Relaxed structures from a DFT study of Sn on Zn's site in ZnO (P63mc)

They can include metastable forms, forms that only their symmetry keeps from distorting, and reference structures, such as a clean host or a free molecule. Many lattices were held, and may come from another functional. Learned potentials proposed many of the starting structures, and made any amorphous part.

A supercell with the defect (70 O, 1 Sn and 69 Zn atoms, charge +1, net moment 1 μB), relaxed in HSE06:
140
Lattice="0 11.2078 -5.2115 8.0885 -8.4059 -5.2115 -8.0885 -8.4059 -5.2115" pbc="T T T"
O -0.005 -9.361 -13.67
O -0.034 -3.714 -13.682
Sn 1.618 -4.671 -13.053
Zn -0.061 -7.535 -13.022
Zn -1.697 -4.693 -13.018
Zn -3.243 -1.862 -13.031
Zn -0.02 -1.784 -13.016
Zn 3.256 -1.784 -13.017
O -0.004 -13.055 -11.062
O -1.621 -10.266 -11.06
O 1.617 -10.264 -11.057
O -3.233 -7.464 -11.05
O 0.002 -7.469 -11.059
O 3.232 -7.469 -11.058
O -1.61 -4.669 -11.056
O -3.225 -1.873 -11.054
O 0.003 -1.869 -11.053
O 3.231 -1.868 -11.053
O -4.837 0.924 -11.059
O -1.61 0.933 -11.053
O 1.617 0.928 -11.054
O 4.845 0.934 -11.054
O 1.617 -4.669 -11.031
Zn -0.034 -14.92 -10.526
Zn -6.471 1.828 -10.528
Zn -1.629 -12.129 -10.433
Zn 1.617 -12.129 -10.436
Zn -0.006 -9.349 -10.423
Zn 1.617 -6.605 -10.373
Zn -1.62 -6.539 -10.416
Zn -3.243 -3.736 -10.425
Zn -0.057 -3.7 -10.369
Zn 3.291 -3.7 -10.37
Zn -4.849 -0.95 -10.439
Zn -1.623 -0.926 -10.418
Zn 1.617 -0.926 -10.407
Zn 4.857 -0.925 -10.419
Zn -3.225 1.864 -10.434
Zn 0.006 1.865 -10.419
Zn 3.229 1.866 -10.419
Zn 6.46 1.865 -10.435
O -1.631 -12.129 -8.453
O 1.618 -12.14 -8.452
O -3.233 -9.334 -8.451
O -6.471 -3.736 -8.455
O -3.225 -3.742 -8.451
O 6.46 -3.742 -8.452
O -4.849 -0.955 -8.458
O -6.472 1.825 -8.473
O 6.469 1.867 -8.45
O -4.818 4.693 -8.47
O 0 -9.337 -8.449
O 3.235 -9.337 -8.449
O -4.851 -6.536 -8.428
O -1.608 -6.535 -8.445
O 1.618 -6.537 -8.429
O 4.843 -6.536 -8.446
O 0.003 -3.732 -8.425
O 3.233 -3.732 -8.425
O -1.613 -0.934 -8.443
O 1.618 -0.931 -8.437
O 4.848 -0.935 -8.444
O -3.234 1.867 -8.449
O 0.004 1.868 -8.441
O 3.232 1.868 -8.442
O -1.601 4.676 -8.448
O 1.618 4.673 -8.443
O 4.838 4.676 -8.449
Zn -4.842 -10.278 -7.835
Zn -1.621 -10.259 -7.818
Zn 1.617 -10.258 -7.818
Zn 4.856 -10.259 -7.819
Zn -3.224 -7.472 -7.832
Zn -0.003 -7.476 -7.804
Zn 3.238 -7.476 -7.805
Zn -4.851 -4.656 -7.837
Zn -1.618 -4.676 -7.806
Zn 1.618 -4.67 -7.798
Zn 4.854 -4.675 -7.807
Zn -6.471 -1.876 -7.823
Zn -3.223 -1.88 -7.823
Zn 0.004 -1.858 -7.797
Zn 3.231 -1.858 -7.798
Zn 6.458 -1.88 -7.824
Zn -4.793 0.872 -7.81
Zn -1.602 0.929 -7.815
Zn 1.618 0.936 -7.804
Zn 4.837 0.928 -7.816
Zn -3.155 3.714 -7.807
Zn 0.015 3.733 -7.815
Zn 3.221 3.733 -7.816
Zn -1.61 6.544 -7.82
Zn 1.618 6.54 -7.824
O -6.47 -7.469 -5.801
O -3.218 -7.476 -5.846
O 0.005 -7.477 -5.834
O 3.23 -7.477 -5.835
O 6.454 -7.475 -5.847
O -1.615 -4.669 -5.835
O 1.618 -4.671 -5.83
O 4.851 -4.669 -5.835
O -4.85 -4.649 -5.85
O -3.233 -1.86 -5.847
O 0.003 -1.863 -5.825
O 3.233 -1.863 -5.826
O -1.62 0.942 -5.838
O 1.618 0.935 -5.825
O -3.243 3.737 -5.844
O -0.002 3.733 -5.837
O 3.237 3.733 -5.838
O -1.629 6.533 -5.843
O 1.617 6.536 -5.845
O -0.016 9.33 -5.848
Zn -4.818 -6.514 -5.313
Zn -1.602 -6.535 -5.216
Zn 1.618 -6.538 -5.208
Zn 4.837 -6.535 -5.216
Zn -3.224 -3.723 -5.221
Zn 0.003 -3.734 -5.211
Zn 3.233 -3.734 -5.211
Zn -4.849 -0.943 -5.212
Zn -1.618 -0.928 -5.217
Zn 1.618 -0.93 -5.197
Zn 4.853 -0.928 -5.217
Zn -3.234 1.866 -5.205
Zn 0.001 1.868 -5.204
Zn 3.236 1.868 -5.204
Zn -1.61 4.67 -5.214
Zn 1.618 4.669 -5.222
Zn -0.004 7.457 -5.228
O -3.222 -3.723 -3.241
O 0.002 -3.736 -3.234
O 3.235 -3.736 -3.234
O -1.62 -0.928 -3.239
O 1.618 -0.93 -3.211
O -0.001 1.87 -3.217
Zn -0.011 -1.872 -2.625
Zn -1.629 0.934 -2.622
Zn 1.618 0.938 -2.613
Zn -0.002 3.75 -2.626
